Relaxed surfaces of Cd5Bi3O12 (R-3)

Miller indices refer to the conventional cell with roughly a = 14.8 Å, c = 9.1 Å. A slab's termination, or an adsorbate's site, needn't be the most stable one. Unless it was free, the lattice is the bulk crystal's, which may come from another functional.

A (40-41) slab (24 Bi, 40 Cd and 96 O atoms), relaxed in r2SCAN:
160
Lattice="14.8592 0 0 7.4296 12.981 0 0 0 26.1006" pbc="T T F"
O 10.774 0.039 7.428
O 5.59 9.497 7.413
O 16.898 9.743 7.505
O 14.707 0.141 7.795
O 13.007 9.879 7.837
O 14.834 12.723 7.79
O 4.059 0.125 7.864
O 12.899 3.039 7.918
O 1.82 2.928 8
O 5.331 3.071 8.144
O 4.025 6.647 8.062
Bi 3.389 4.362 8.218
O 7.051 6.408 8.186
Cd 15.02 10.406 8.189
Cd 18.62 10.802 8.153
O 9.644 5.06 8.343
Cd 1.827 0.752 8.431
Bi 5.787 1.037 8.396
Cd 7.189 11.004 8.418
Bi 9.238 0.71 8.514
Cd 14.817 3.932 8.523
Cd 16.971 7.809 8.525
Cd 11.301 10.912 8.515
Cd 12.804 0.847 8.574
Bi 9.034 7.394 8.59
Bi 5.583 7.879 8.626
Cd 7.273 4.269 8.664
Bi 11.38 4.094 8.794
Cd 13.057 7.942 8.819
O 9.312 11.546 9.046
O 7.701 2.039 9.106
O 16.444 5.577 9.131
O 12.967 5.656 9.093
O 10.876 8.695 9.24
O 10.49 2.227 9.331
O 7.522 8.849 9.273
O 20.169 11.732 9.353
O 15.091 8.381 9.456
O 18.713 8.957 9.648
O 16.868 12.159 9.876
O 5.437 0.637 10.415
O 3.602 4.238 10.36
O 1.977 1.217 10.623
O 12.986 1.373 10.797
O 14.755 3.972 10.83
O 7.351 4.52 10.781
O 9.318 7.174 10.777
O 5.592 7.282 10.797
O 11.396 4.363 10.882
O 11.688 10.684 11.032
Bi 16.655 5.127 11.217
O 14.595 10.827 11.179
Cd 9.347 12.038 11.249
O 12.632 7.534 11.285
Bi 10.856 8.7 11.314
Bi 13.22 5.439 11.352
Cd 3.678 2.116 11.495
Cd 7.352 2.381 11.523
Cd 7.434 8.422 11.469
Cd 20.435 12.177 11.471
Cd 14.962 1.795 11.618
Cd 11.173 2.087 11.643
Cd 9.269 5.002 11.645
Cd 5.417 5.099 11.609
Bi 18.859 8.528 11.647
Cd 14.932 8.583 11.597
O 17.085 9.694 11.903
Bi 16.444 11.701 11.862
Bi 13.043 12.072 11.852
O 17.872 6.678 12.042
O 15.075 6.297 12.096
O 9.163 9.867 12.097
O 20.512 9.913 12.057
O 18.209 12.832 12.292
O 7.485 0.219 12.357
O 9.319 2.81 12.389
O 5.415 2.911 12.393
O 7.545 12.629 12.372
O 3.856 0.049 12.682
O 2.099 3.644 12.742
O 12.76 4.86 13.359
O 11.003 8.456 13.419
O 9.444 5.593 13.707
O 5.54 5.695 13.711
O 7.374 8.286 13.743
O 14.744 8.857 13.729
O 18.939 8.654 13.809
O 14.643 2.207 14.005
O 13.126 11.618 14.004
O 16.636 11.573 14.043
O 11.846 1.826 14.059
Bi 9.246 9.414 14.249
Bi 5.845 9.785 14.238
O 20.063 11.792 14.198
Cd 9.443 3.406 14.491
Cd 5.59 3.503 14.456
Cd 3.686 6.417 14.458
Cd 14.756 6.71 14.483
Cd 22.216 12.903 14.504
Bi 18.289 12.958 14.453
Cd 7.425 0.083 14.632
Cd 7.508 6.124 14.578
Cd 11.181 6.388 14.605
Cd 16.713 9.309 14.63
Bi 16.499 3.065 14.748
O 2.227 0.971 14.815
Bi 11.433 12.785 14.786
Bi 13.063 3.378 14.884
Cd 12.942 9.448 14.851
O 7.694 10.659 14.921
O 10.601 10.801 15.069
O 3.463 4.141 15.219
O 9.267 1.222 15.304
O 5.541 1.331 15.324
O 7.508 3.985 15.32
O 14.964 4.533 15.271
O 16.733 7.132 15.303
O 12.882 7.287 15.478
O 11.257 4.266 15.741
O 9.422 7.868 15.686
O 5.421 9.327 16.225
O 18.435 12.529 16.452
O 14.627 0.123 16.644
O 16.978 9.754 16.747
O 4.369 6.277 16.769
O 14.767 12.637 16.827
O 11.413 12.791 16.861
O 1.893 2.848 17.008
O 13.274 2.928 16.97
O 7.159 6.466 16.995
O 12.977 9.939 17.055
Cd 1.803 0.563 17.281
Bi 3.479 4.411 17.307
Cd 7.586 4.235 17.437
Bi 9.276 0.625 17.474
Bi 5.826 1.11 17.511
Cd 16.914 7.657 17.527
Cd 12.747 0.695 17.576
Cd 14.901 4.573 17.577
Bi 5.621 7.795 17.587
Cd 10.987 10.574 17.585
Bi 9.072 7.467 17.704
Cd 13.033 7.752 17.67
Cd 15.1 10.481 17.683
O 5.215 3.445 17.757
O 7.808 2.097 17.914
Bi 11.47 4.143 17.882
Cd 18.527 10.683 17.948
Cd 7.268 11.08 17.912
O 10.835 1.858 18.038
O 9.528 5.434 17.956
O 13.04 5.576 18.101
O 16.819 5.466 18.183
O 10.8 8.38 18.237
O 15.011 8.363 18.305
O 7.455 8.763 18.31
O 9.282 11.607 18.263
O 20.25 11.743 18.595
O 18.944 8.465 18.673
O 16.699 11.988 18.688

A (0001) slab (24 Bi, 40 Cd and 96 O atoms), relaxed in r2SCAN:
160
Lattice="14.8592 0 0 7.4296 12.8684 0 0 0 25.7316" pbc="T T F"
O 12.915 0.853 7.258
O 1.711 1.258 7.258
O 7.663 10.758 7.258
O 15.219 4.284 7.704
O 10.96 10.415 7.704
O 18.399 11.038 7.704
O 9.521 0.831 7.81
O 3.389 4.208 7.81
O 12.993 7.412 7.811
O 16.803 7.546 7.811
O 9.38 7.83 7.81
O 14.782 10.779 7.811
Cd 14.925 6.487 7.989
Cd 13.014 9.568 7.989
Cd 16.638 9.683 7.989
Cd 0 0 8.071
Bi 13.243 3.013 8.105
Bi 20.487 9.963 8.105
Bi 10.847 12.761 8.105
Cd 11.14 6.446 8.249
Cd 18.566 6.424 8.249
Cd 14.872 12.866 8.249
Bi 11.326 0.089 8.417
Bi 1.844 3.015 8.417
Bi 9.119 9.764 8.417
O 7.065 2.116 8.63
Cd 9.22 2.901 8.585
Cd 5.332 3.433 8.585
O 9.494 5.06 8.63
O 5.73 5.692 8.63
Cd 7.737 6.534 8.585
O 3.417 1.77 9.23
O 11.618 2.074 9.23
O 7.254 9.024 9.23
O 14.782 2.093 9.274
O 20.515 11.755 9.274
O 9.281 11.889 9.274
O 12.713 4.71 9.448
O 19.283 8.655 9.448
O 12.581 12.372 9.448
O 14.95 6.519 10.348
O 13.03 9.53 10.348
O 16.597 9.688 10.348
O 16.773 3.7 10.56
O 18.236 6.296 10.615
O 11.194 6.796 10.615
O 9.677 9.361 10.56
O 15.148 12.644 10.615
O 18.127 12.675 10.56
O 9.216 3.009 10.881
O 5.428 3.383 10.881
O 7.646 6.476 10.881
Cd 7.213 2.118 10.965
Cd 9.418 5.188 10.965
Cd 5.658 5.563 10.965
Bi 13.022 5.677 11.204
Bi 18.291 8.439 11.204
Bi 13.264 11.621 11.204
Cd 11.146 2.127 11.348
Cd 3.698 2.152 11.348
Cd 7.444 8.59 11.348
Cd 14.859 8.579 11.39
Bi 16.478 5.519 11.503
Bi 11.4 8.707 11.503
Bi 16.7 11.511 11.503
Cd 15.028 2.159 11.553
Cd 9.215 11.643 11.553
Cd 20.335 11.935 11.553
O 2.001 0.932 11.916
O 13.051 1.267 11.916
O 7.237 10.669 11.916
O 14.595 4.619 12.171
O 18.421 10.33 12.171
O 11.561 10.788 12.171
O 5.411 0.539 12.292
O 11.687 4.416 12.292
O 5.191 7.913 12.292
O 13.078 7.494 12.379
O 16.689 7.579 12.379
O 14.811 10.664 12.379
O 7.478 2.205 13.353
O 17.098 4.955 13.44
O 5.6 5.29 13.353
O 9.211 5.374 13.353
O 10.602 8.452 13.44
O 16.878 12.329 13.44
O 10.727 2.081 13.561
O 3.868 2.538 13.561
O 7.694 8.25 13.561
O 15.052 2.199 13.816
O 9.237 11.602 13.816
O 20.288 11.936 13.816
Cd 1.954 0.933 14.179
Cd 13.074 1.226 14.179
Bi 5.589 1.358 14.229
Bi 10.889 4.161 14.229
Bi 5.811 7.35 14.229
Cd 7.261 10.709 14.179
Cd 7.43 4.289 14.341
Cd 14.844 4.279 14.383
Cd 11.143 10.742 14.383
Cd 18.59 10.716 14.383
Bi 9.025 1.248 14.527
Bi 3.998 4.429 14.527
Bi 9.266 7.192 14.527
Cd 16.631 7.306 14.767
Cd 12.871 7.681 14.767
Cd 15.076 10.75 14.767
O 14.643 6.392 14.851
O 16.861 9.485 14.851
O 13.073 9.86 14.851
O 7.141 0.224 15.116
O 11.094 6.072 15.116
O 4.053 6.572 15.116
O 4.161 0.193 15.172
O 12.611 3.507 15.172
O 5.516 9.168 15.172
O 5.691 3.181 15.384
O 9.259 3.339 15.384
O 7.338 6.349 15.384
O 9.707 0.496 16.284
O 3.006 4.213 16.284
O 9.576 8.159 16.284
O 13.008 0.98 16.457
O 1.774 1.113 16.457
O 15.035 3.844 16.502
O 7.507 10.775 16.457
O 10.671 10.794 16.502
O 18.872 11.098 16.502
Cd 14.552 6.334 17.146
O 16.559 7.177 17.101
O 12.795 7.808 17.101
Cd 16.957 9.435 17.146
Cd 13.069 9.968 17.146
O 15.224 10.752 17.101
Bi 13.169 3.104 17.315
Bi 20.445 9.853 17.315
Bi 10.963 12.78 17.315
Cd 7.417 0.002 17.482
Cd 3.723 6.444 17.482
Cd 11.149 6.422 17.482
Bi 11.442 0.107 17.627
Bi 1.801 2.906 17.627
Bi 9.045 9.855 17.627
Cd 0 0 17.661
Cd 5.651 3.186 17.743
Cd 9.275 3.301 17.743
Cd 7.363 6.382 17.743
O 7.507 2.09 17.92
O 12.909 5.039 17.922
O 5.486 5.323 17.92
O 9.296 5.456 17.92
O 18.9 8.66 17.922
O 12.768 12.038 17.922
O 3.89 1.83 18.028
O 11.329 2.454 18.028
O 7.069 8.584 18.028
O 14.625 2.11 18.474
O 20.578 11.611 18.474
O 9.374 12.016 18.474

A (11-20) slab (12 Bi, 20 Cd and 48 O atoms), relaxed in r2SCAN with the first 35 atoms held:
80
Lattice="9.1093 0 0 3.0897 8.6538 0 0 0 27.8601" pbc="T T F"
O 6.555 0.03 11.049
Cd 7.604 2.163 11.136
Cd 4.595 6.49 11.136
O 8.654 4.297 11.223
O 3.857 4.245 11.414
Bi 1.674 4.42 11.394
O 7.046 6.721 11.817
O 4.41 1.157 12.578
O 6.348 3.718 12.727
O 8.503 1.369 12.897
Cd 10.837 7.844 12.938
Cd 1.495 0.762 13.019
O 2.128 3.022 13.026
Bi 7.833 5.195 13.044
O 3.832 7.236 12.98
O 9.979 5.665 13.083
Bi 4.363 3.182 13.201
O 7.048 6.358 14.66
Cd 7.484 1.876 14.769
O 3.845 4.602 14.794
O 9.755 8.374 14.767
Cd 4.555 0 14.851
O 2.444 0.28 14.934
O 8.354 4.052 14.907
Cd 1.545 4.327 14.851
Cd 4.715 6.778 14.932
O 5.151 2.296 15.042
Bi 7.836 5.472 16.501
O 2.22 2.989 16.618
O 8.367 1.418 16.721
Bi 4.366 3.459 16.657
O 10.071 5.632 16.675
Cd 10.704 7.892 16.682
Cd 1.362 0.809 16.764
O 3.696 7.284 16.804
O 1.073 2.07 7.345
O 3.671 4.274 7.383
O 8.549 4.367 7.521
Cd 7.641 8.606 7.51
O 6.619 0.46 7.644
Cd 1.554 4.302 7.568
Cd 4.286 6.342 7.637
Cd 7.943 2.266 7.745
O 11.184 6.545 7.723
O 5.534 8.175 7.675
Bi 1.78 1.074 8.966
Bi 10.42 7.781 9.138
Cd 4.601 3.537 9.208
O 3.992 1.342 9.279
Cd 7.501 5.105 9.26
O 8.28 7.235 9.251
O 6.702 2.996 9.422
O 5.4 5.656 9.372
O 8.876 0.566 9.499
O 1.708 3.13 9.769
O 11.225 6.304 10.557
O 2.246 0.074 10.826
Bi 7.521 8.557 10.871
O 5.857 4.92 16.985
O 7.778 7.528 17.09
O 5.154 1.929 17.866
O 8.363 4.331 18.207
Bi 10.526 4.237 18.296
O 3.527 4.369 18.436
Cd 7.699 2.09 18.633
Cd 4.442 6.526 18.692
O 5.633 8.623 18.691
Bi 4.662 0.061 18.87
O 9.898 8.581 18.878
O 0.981 2.41 19.222
O 10.495 5.488 19.94
O 3.284 8.082 19.999
Cd 4.901 3.352 20.162
Cd 7.446 5.13 20.217
O 5.305 5.434 20.321
O 8.08 7.184 20.252
O 4.05 1.382 20.414
O 7.06 3.037 20.432
Bi 1.754 0.885 20.456
Bi 10.417 7.459 20.623

A (01-12) slab (18 Bi, 30 Cd and 72 O atoms), relaxed in r2SCAN with the first 45 atoms held:
120
Lattice="9.1093 0 0 0 14.8592 0 0 0 27.4093" pbc="T T F"
O 0.686 5.476 11.525
O 0.823 9.3 11.477
O 5.218 1.824 11.59
O 5.31 13.091 11.557
Bi 7.453 1.65 11.749
O 4.779 5.157 11.737
Bi 7.456 13.052 12.027
Cd 7.694 5.598 12.133
Cd 7.828 9.343 12.085
O 0.329 2.124 12.286
O 6.745 7.513 12.615
O 2.334 14.803 12.619
O 6.947 3.437 12.813
Bi 4.505 11.402 12.802
Cd 4.635 0 12.895
O 2.634 3.628 12.865
Cd 4.635 7.43 12.895
O 6.635 11.231 12.924
Bi 4.764 3.457 12.988
O 2.323 11.422 12.976
O 6.935 0.057 13.17
O 2.524 7.346 13.175
O 8.94 12.736 13.504
Cd 1.442 5.517 13.704
Cd 1.575 9.261 13.657
Bi 1.814 1.807 13.763
Bi 1.817 13.209 14.04
O 4.49 9.702 14.052
O 3.959 1.768 14.233
O 4.051 13.035 14.2
O 8.447 5.559 14.313
O 8.583 9.383 14.264
O 5.233 4.396 14.828
Cd 7.564 7.511 14.771
O 1.029 0.191 14.926
Cd 7.684 3.715 15.058
Cd 7.684 11.144 15.058
O 5.23 7.239 15.191
O 1.026 3.033 15.289
Cd 7.805 14.778 15.346
O 6.922 1.87 15.804
O 2.3 5.662 15.884
O 2.208 9.254 15.917
O 6.786 12.905 15.852
Bi 4.443 9.08 16.076
O 8.255 5.779 7.257
Bi 1.15 9.247 7.372
O 7.982 9.375 7.363
O 0.092 0.208 7.572
Bi 1.279 5.696 7.638
O 7.682 12.711 7.818
Cd 0.77 13.122 8.135
Cd 0.84 1.941 8.302
Bi 7.324 4.057 8.321
O 5.185 7.379 8.299
Cd 7.488 7.469 8.458
O 0.634 10.915 8.516
Cd 7.258 14.834 8.485
O 0.784 7.555 8.634
O 2.875 9.61 8.645
O 5.398 11.066 8.555
O 0.503 4.001 8.666
O 4.995 3.972 8.687
Bi 7.528 10.912 8.714
O 5.198 0.021 8.783
Cd 4.491 1.923 9.41
O 2.655 5.539 9.446
Bi 4.699 9.209 9.426
Cd 4.436 12.961 9.379
Bi 4.703 5.782 9.703
O 2.269 13.04 9.74
O 7.562 2.273 9.759
O 6.909 5.572 9.791
O 2.347 1.885 9.875
O 6.814 9.22 9.944
Cd 1.465 0.023 10.616
Cd 1.72 11.003 10.566
O 8.191 11.71 10.593
Cd 1.633 3.785 10.737
O 4.106 7.63 10.703
O 8.265 14.631 10.8
Cd 1.703 7.351 10.95
O 4.026 10.487 11.007
O 1.947 12.61 16.06
Bi 4.37 5.658 16.317
Cd 4.84 2.019 16.407
O 6.456 9.538 16.437
Cd 4.658 13.035 16.451
O 8.866 11.023 16.923
O 3.761 0.171 16.97
O 8.412 7.463 16.994
O 8.44 4.057 17.232
O 4.038 10.849 17.158
Cd 1.617 0.078 17.278
Bi 1.442 3.929 17.261
O 6.108 5.24 17.282
Bi 1.818 10.855 17.334
O 3.667 3.831 17.355
Cd 1.601 7.395 17.38
O 3.948 7.488 17.511
O 8.595 14.642 17.541
Cd 7.96 1.884 17.877
Bi 7.952 9.343 18.028
Cd 7.585 12.798 18.008
O 1.209 2.129 18.176
O 1.236 5.534 18.542
O 0.954 9.26 18.526
Bi 7.738 5.93 18.554
O 5.834 1.961 18.692
O 5.431 13.03 18.687
Cd 4.822 0.134 18.933
Cd 5.18 3.9 19.132
O 7.21 10.894 19.123
O 2.413 12.2 19.232
O 2.354 13.488 19.174
O 7.15 7.944 19.301
Cd 4.998 11.086 19.368
Cd 4.972 7.57 19.807
O 5.84 5.654 20.001
O 4.1 9.395 20.056

A (40-41) slab (24 Bi, 40 Cd and 96 O atoms), relaxed in r2SCAN:
160
Lattice="14.8592 0 0 7.4296 12.981 0 0 0 27.1105" pbc="T T F"
O 17.151 12.041 7.425
O 3.399 4.283 7.928
O 2.006 0.992 8.075
O 13.011 1.098 8.277
O 11.549 4.326 8.434
O 7.497 4.411 8.389
O 9.449 7.355 8.403
O 11.392 10.59 8.48
O 14.87 3.911 8.626
O 5.711 7.166 8.599
O 15.157 6.502 8.697
O 12.619 7.534 8.83
O 14.516 10.699 8.782
Cd 14.979 1.676 8.877
Cd 3.535 2.173 8.935
Bi 16.698 5.047 8.925
Bi 13.247 5.376 8.883
Cd 11.326 2.087 8.978
Cd 5.48 5.029 9.026
Cd 9.46 5.089 8.968
Bi 18.876 8.396 8.994
Bi 10.866 8.68 9.024
Cd 7.49 2.422 9.146
Cd 7.493 8.193 9.085
Cd 9.413 12.02 9.066
Bi 12.975 12.106 9.071
Cd 14.773 8.593 9.209
Bi 16.449 11.624 9.183
Cd 20.42 12.148 9.219
O 16.915 9.597 9.539
O 7.511 0.264 9.617
O 5.772 9.964 9.593
O 5.422 2.819 9.72
O 9.509 2.844 9.735
O 17.825 6.572 9.758
O 9.042 9.843 9.796
O 18.293 12.859 9.801
O 7.552 12.651 10.02
O 3.612 0.166 10.176
O 2.217 3.598 10.427
O 13.1 5.105 10.969
O 9.459 5.619 11.144
O 11.021 8.58 11.113
O 5.57 5.494 11.247
O 19.003 8.525 11.175
O 12.981 11.599 11.232
O 7.387 8.225 11.427
O 14.658 8.631 11.356
O 16.594 11.641 11.424
O 11.833 1.902 11.52
O 14.687 2.208 11.55
Bi 5.788 9.698 11.731
Cd 16.755 9.212 11.841
Bi 10.821 0.009 11.874
Cd 5.575 3.411 11.94
Cd 9.464 3.44 11.861
Bi 9.173 9.441 11.91
O 19.958 11.703 11.925
Cd 14.804 12.935 11.876
Cd 3.746 6.344 11.97
Cd 7.512 6.03 12.084
Bi 11.367 12.801 12.149
Cd 7.418 12.923 12.13
Cd 11.089 6.46 12.213
Bi 13.103 3.389 12.304
Cd 14.659 6.651 12.312
Cd 12.874 9.423 12.278
Bi 16.498 3.054 12.358
O 2.204 1.045 12.46
O 5.577 1.229 12.529
O 7.562 10.617 12.628
O 9.185 1.273 12.679
O 10.393 10.978 12.68
O 3.386 4.174 12.824
O 16.756 7.058 12.77
O 7.568 3.903 12.864
O 14.968 4.473 12.945
O 11.299 4.304 13.108
O 12.773 7.258 13.198
O 9.585 8.001 13.396
O 5.274 9.12 13.714
O 16.945 9.863 13.912
O 18.42 12.818 14.003
O 14.721 0.237 14.247
O 14.751 12.648 14.165
O 12.963 10.064 14.341
O 11.473 12.947 14.287
O 13.104 2.868 14.432
O 4.466 6.143 14.431
O 7.298 6.504 14.482
O 1.853 2.911 14.582
O 5.226 3.095 14.651
Bi 9.186 0.751 14.807
Bi 5.791 1.086 14.752
Cd 16.845 7.699 14.833
Cd 15.059 10.47 14.799
Cd 18.629 10.661 14.897
Cd 7.441 4.198 14.981
Bi 3.492 4.321 14.962
Cd 7.348 11.091 15.026
Cd 11.113 10.777 15.141
Cd 1.854 0.73 15.171
Cd 12.825 0.701 15.249
Bi 11.468 4.131 15.237
Cd 14.915 4.186 15.235
O 9.76 5.418 15.186
Bi 5.686 7.68 15.2
Cd 12.964 7.909 15.27
Bi 9.072 7.423 15.38
O 7.602 1.933 15.56
O 10.455 2.238 15.59
O 13.124 5.481 15.687
O 7.472 8.896 15.684
O 15.061 8.49 15.754
O 16.737 5.522 15.879
O 10.715 8.596 15.935
O 9.289 11.627 15.864
O 18.697 8.542 15.998
O 20.259 11.502 15.966
O 16.618 12.016 16.141
O 5.212 0.542 16.683
O 3.817 3.975 16.935
O 7.307 4.47 17.09
O 11.426 4.262 17.31
O 5.817 7.278 17.315
O 2.008 1.321 17.39
O 12.78 1.296 17.376
O 11.893 10.549 17.353
O 14.778 3.876 17.494
O 9.087 7.157 17.518
O 12.804 7.524 17.571
Cd 9.298 4.974 17.892
Bi 13.269 5.497 17.927
Cd 14.945 8.528 17.901
Cd 14.798 1.719 17.964
Bi 16.743 5.016 18.04
Cd 5.446 5.101 18.045
Cd 7.366 8.928 18.026
Cd 10.963 2.053 18.132
Bi 18.852 8.441 18.087
Bi 10.842 8.725 18.116
Cd 20.258 12.032 18.142
Cd 9.379 12.092 18.084
Cd 3.895 1.967 18.175
Cd 7.31 2.464 18.234
Bi 16.471 11.745 18.228
Bi 13.02 12.074 18.186
O 15.202 6.422 18.328
O 17.1 9.587 18.281
O 14.561 10.62 18.414
O 7.419 0.229 18.484
O 9.148 9.955 18.512
O 18.326 6.531 18.631
O 20.269 9.766 18.708
O 7.362 12.71 18.722
O 18.17 12.795 18.676
O 9.278 3.042 18.834
O 5.424 3.148 19.036
O 11.46 12.838 19.182
O 12.567 5.081 19.686

A (10-11) slab (12 Bi, 20 Cd and 48 O atoms), relaxed in r2SCAN with the first 32 atoms held:
80
Lattice="9.1093 0 0 -3.0098 8.5977 0 0 0 29.8894" pbc="T T F"
Bi 7.774 0.969 11.476
O 2.347 3.453 11.563
O -0.866 2.707 12.593
O 5.31 4.332 12.869
O 2.334 6.345 12.926
Bi 1.814 8.531 12.976
Cd 1.585 2.234 13.136
Cd 4.635 6.533 13.136
Bi 7.456 4.535 13.295
O -2.174 6.72 13.345
O 6.969 0.136 13.402
O 4.036 1.761 13.678
O 0.823 1.015 14.708
O -0.169 5.004 14.731
Bi 4.505 3.499 14.795
O 1.029 7.72 14.795
O 2.323 3.604 14.936
O 6.635 3.413 14.987
Bi 1.817 5.683 14.956
Cd 7.828 1.358 15.213
O 4.051 5.613 15.181
Cd -1.304 7.696 15.295
O 6.745 0.044 16.59
Cd 1.575 2.079 16.611
O 4.49 2.659 16.731
O 6.786 6.333 16.675
Cd 4.635 0.113 16.875
Cd -1.425 4.411 16.875
O 1.769 6.164 17.018
O -0.526 2.49 17.075
Cd 4.685 6.744 17.138
O 2.524 0.181 17.159
O 4.008 5.262 7.278
Cd 2.014 5.389 7.888
Cd 4.26 3.333 8.048
O 3.368 1.722 9.031
O 0.657 4.314 9.036
Cd 4.847 6.282 9.158
O -1.959 6.711 9.338
Cd -1.448 4.223 9.505
O 2.544 6.801 9.498
Cd 1.442 8.585 9.511
O 8.156 1.933 9.722
O 5.529 4.162 9.652
Cd 1.34 2.312 9.809
Cd 1.486 5.425 10.996
O 5.113 7.455 11.121
O 5.637 1.074 11.215
Cd 4.433 3.038 11.179
Bi -1.698 7.298 11.262
O 0.874 0.748 11.515
O -0.826 5.276 11.502
O 0.333 7.895 11.45
Cd 7.519 1.216 18.486
O 2.268 3.26 18.504
Cd -1.561 7.418 18.521
O -0.348 5.287 18.668
Bi 4.465 3.183 18.835
O 5.175 1.154 18.892
O 5.437 7.895 18.926
O 6.462 3.823 18.982
Bi 1.744 5.321 18.964
O 3.934 5.279 19.061
O 2.126 7.163 19.862
O 2.316 0.221 20.159
O -0.685 2.171 20.422
Bi -1.146 4.331 20.473
Cd 4.377 7.088 20.592
Cd 1.667 2.429 20.668
O -1.827 6.294 20.742
Bi 4.419 0.368 20.755
O 3.948 2.505 20.81
O 1 4.541 20.807
O 6.255 0.381 21.62
Bi -1.525 7.995 21.946
O 7.401 3.761 22.326
O 5.571 7.846 22.293
O 1.063 1.371 22.524
Bi 7.912 1.595 22.483
O 0.47 8.021 22.471

A (3-1-21) slab (18 Bi, 30 Cd and 72 O atoms), relaxed in r2SCAN with the first 43 atoms held:
120
Lattice="9.1093 0 0 -0.0799 14.9566 0 0 0 27.1447" pbc="T T F"
Cd 1.384 13.24 11.317
O 3.972 9.033 11.529
Cd 1.728 1.523 11.573
Bi 1.737 9.258 11.601
O 7.046 3.055 11.987
O 1.689 7.192 12.066
O 6.706 7.534 12.237
Cd 4.584 0.119 12.282
O 2.254 11.283 12.278
Cd 4.595 3.594 12.464
Cd 4.555 11.072 12.464
Cd 4.605 7.068 12.645
O 6.855 10.861 12.65
O 2.403 14.609 12.69
O 2.143 4.132 12.941
O 7.42 14.952 12.862
Bi 7.373 12.886 13.327
Cd 7.461 5.664 13.355
O 5.138 13.111 13.399
O 0.535 1.733 13.629
Cd 7.725 8.904 13.611
O 0.949 9.404 13.639
Bi 7.515 1.925 13.716
O 5.357 5.157 13.695
O 5.332 1.783 13.82
O 0.249 12.655 14.004
O 3.655 7.601 14.547
Bi 1.734 11.216 14.463
O 8.32 3.844 14.564
Cd 1.545 7.316 14.613
Cd 1.505 14.795 14.613
O 8.544 7.032 14.68
O 3.879 10.789 14.663
Bi 1.356 3.417 14.763
O 2.841 1.978 15.222
O 6.867 12.85 15.406
O 6.842 9.476 15.532
Bi 4.684 12.708 15.51
O 2.141 5.229 15.588
Cd 4.474 5.729 15.616
O 2.554 12.9 15.598
O 7.061 1.522 15.827
Cd 4.738 8.969 15.871
O 0.995 1.686 7.153
Bi 7.999 1.751 7.235
Cd 8.027 9.178 7.839
O 3.723 11 7.978
O 8.254 14.78 7.989
O 3.604 0.04 8.104
O 8.596 3.753 8.157
Cd 1.731 3.365 8.274
O 8.727 7.333 8.288
Cd 1.465 11.246 8.349
Cd 1.38 14.865 8.316
Cd 1.708 7.51 8.381
O 3.892 7.765 8.429
O 3.916 3.377 8.499
O 8.366 11.129 8.538
Bi 4.438 5.337 8.991
Cd 4.246 13.126 9.03
O 2.044 5.492 9.133
Cd 4.683 1.477 9.317
O 6.968 1.974 9.276
Bi 4.317 9.572 9.328
O 2.04 13.005 9.283
O 6.401 9.106 9.41
O 2.053 9.475 9.558
O 6.421 5.145 9.876
Bi 7.883 3.692 10.111
Cd 7.529 14.78 10.14
Cd 7.59 7.199 10.289
O 5.275 11.388 10.278
O 5.396 14.52 10.321
O 0.596 0.17 10.418
O 0.911 3.286 10.516
Bi 7.398 10.867 10.477
O 3.83 5.389 11.088
O 8.792 9.366 11.06
Bi 1.684 5.225 11.2
O 8.154 12.7 11.216
O 3.846 1.991 11.292
O 8.704 5.445 11.285
Bi 4.834 1.773 15.955
O 0.889 10.609 16.286
O 4.674 14.62 16.332
Cd 7.729 7.593 16.643
O 0.655 14.861 16.603
O 5.313 3.761 16.666
Cd 7.63 3.648 16.776
O 5.616 7.174 16.832
Cd 7.576 10.963 16.809
O 0.828 3.324 16.868
O 1.367 7.438 17.041
Cd 7.621 14.563 16.988
O 5.136 11.539 17.259
Bi 1.478 5.385 17.647
Cd 1.287 12.964 17.641
Cd 1.735 1.51 17.672
O 8.401 5.671 17.739
O 3.414 9.191 17.727
O 3.945 1.721 17.886
Bi 1.327 9.373 17.886
O 3.515 5.572 18.034
O 8.328 12.51 18.057
O 8.47 9.182 18.245
Cd 4.818 7.486 18.813
Cd 4.499 14.702 18.794
O 6.572 14.893 18.849
O 7.079 3.44 18.927
Bi 4.848 3.952 18.885
O 2.083 11.179 18.93
Bi 4.172 10.868 19.019
O 2.394 14.206 19.251
O 1.093 4.687 19.495
Cd 6.922 12.896 19.544
O 1.73 0.349 19.558
O 5.821 5.735 19.573
Bi 7.948 5.115 19.793
O 4.827 12.581 19.933
O 5.065 9.358 19.957
